Relaxed crystal structures

ThRh2Ge2 (I4/mmm), relaxed in r2SCAN+rVV10:
{"group": "I4/mmm", "cell": {"a": 4.16, "c": 10.36}, "sites": [["Th", "2a", 0, 0, 0], ["Rh", "4d", 0, 0.5, 0.25], ["Ge", "4e", 0, 0, 0.3781]]}

BaIr2Ge2 (P21/c), relaxed in r2SCAN+rVV10:
{"group": "P2_1/c", "cell": {"a": 8.189, "b": 6.691, "c": 7.931, "beta": 93.78}, "sites": [["Ba", "4e", 0.2317, 0.882, 0.4975], ["Ir", "4e", 0.6256, 0.8965, 0.1091], ["Ir", "4e", 0.8549, 0.6639, 0.3319], ["Ge", "4e", 0.557, 0.8503, 0.8082], ["Ge", "4e", 0.9278, 0.917, 0.1347]]}

RaIr2Ge2 (I4/mmm), relaxed in r2SCAN+rVV10:
{"group": "I4/mmm", "cell": {"a": 4.179, "c": 12.629}, "sites": [["Ra", "2a", 0, 0, 0], ["Ir", "4d", 0, 0.5, 0.25], ["Ge", "4e", 0, 0, 0.3504]]}

ThPt2Ge2 (P4/nmm), relaxed in r2SCAN+rVV10:
{"group": "P4/nmm", "origin": 2, "cell": {"a": 4.356, "c": 9.933}, "sites": [["Th", "2c", 0.25, 0.25, 0.7537], ["Pt", "2a", 0.75, 0.25, 0], ["Pt", "2c", 0.25, 0.25, 0.3784], ["Ge", "2b", 0.75, 0.25, 0.5], ["Ge", "2c", 0.25, 0.25, 0.132]]}

ThPt2Ge2 (I4/mmm), relaxed in r2SCAN+rVV10:
{"group": "I4/mmm", "cell": {"a": 4.384, "c": 9.88}, "sites": [["Th", "2a", 0, 0, 0], ["Pt", "4d", 0, 0.5, 0.25], ["Ge", "4e", 0, 0, 0.3757]]}

Th2Ge2As (I4/mmm), relaxed in r2SCAN+rVV10:
{"group": "I4/mmm", "cell": {"a": 4.276, "c": 27.588}, "sites": [["Th", "4e", 0, 0, 0.0807], ["Th", "4e", 0, 0, 0.3032], ["Ge", "4c", 0, 0.5, 0], ["Ge", "4e", 0, 0, 0.1938], ["As", "4e", 0, 0, 0.4093]]}

Th2Ge2As (I4/mmm), relaxed in r2SCAN+rVV10:
{"group": "I4/mmm", "cell": {"a": 4.317, "c": 26.491}, "sites": [["Th", "4e", 0, 0, 0.0796], ["Th", "4e", 0, 0, 0.3089], ["Ge", "4c", 0, 0.5, 0], ["As", "4e", 0, 0, 0.1953], ["Ge", "4e", 0, 0, 0.419]]}

Th2Ge2Sb (I4/mmm), relaxed in r2SCAN+rVV10:
{"group": "I4/mmm", "cell": {"a": 4.444, "c": 27.167}, "sites": [["Th", "4e", 0, 0, 0.0751], ["Th", "4e", 0, 0, 0.3159], ["Ge", "4c", 0, 0.5, 0], ["Sb", "4e", 0, 0, 0.1958], ["Ge", "4e", 0, 0, 0.4229]]}

Th2Ge2Te (I4/mmm), relaxed in r2SCAN+rVV10:
{"group": "I4/mmm", "cell": {"a": 4.24, "c": 31.792}, "sites": [["Th", "4e", 0, 0, 0.0699], ["Th", "4e", 0, 0, 0.2951], ["Ge", "4c", 0, 0.5, 0], ["Ge", "4e", 0, 0, 0.1997], ["Te", "4e", 0, 0, 0.3947]]}

Th2Ge2Te (I4/mmm), relaxed in r2SCAN+rVV10:
{"group": "I4/mmm", "cell": {"a": 4.42, "c": 27.183}, "sites": [["Th", "4e", 0, 0, 0.0754], ["Th", "4e", 0, 0, 0.3187], ["Ge", "4c", 0, 0.5, 0], ["Te", "4e", 0, 0, 0.1971], ["Ge", "4e", 0, 0, 0.4242]]}

La2IrGe2 (C2/m), relaxed in r2SCAN+rVV10:
{"group": "C2/m", "cell": {"a": 11.569, "b": 4.363, "c": 10.64, "beta": 119.26}, "sites": [["La", "4i", -0.0031, 0, 0.3316], ["La", "4i", 0.1821, 0, 0.1005], ["Ir", "4i", 0.282, 0, 0.6223], ["Ge", "4i", 0.3356, 0, 0.4238], ["Ge", "4i", 0.4991, 0, 0.1326]]}

La2IrGe2 (Cmcm), relaxed in r2SCAN+rVV10:
{"group": "Cmcm", "cell": {"a": 4.311, "b": 26.108, "c": 4.191}, "sites": [["La", "4c", 0, 0.0626, 0.25], ["La", "4c", 0, 0.3394, 0.25], ["Ir", "4c", 0, 0.7494, 0.25], ["Ge", "4c", 0, 0.468, 0.25], ["Ge", "4c", 0, 0.196, 0.25]]}

La2OsGe2 (Cmcm), relaxed in r2SCAN+rVV10:
{"group": "Cmcm", "cell": {"a": 4.373, "b": 25.621, "c": 4.25}, "sites": [["La", "4c", 0, 0.063, 0.25], ["La", "4c", 0, 0.336, 0.25], ["Os", "4c", 0, 0.7495, 0.25], ["Ge", "4c", 0, 0.4669, 0.25], ["Ge", "4c", 0, 0.1988, 0.25]]}
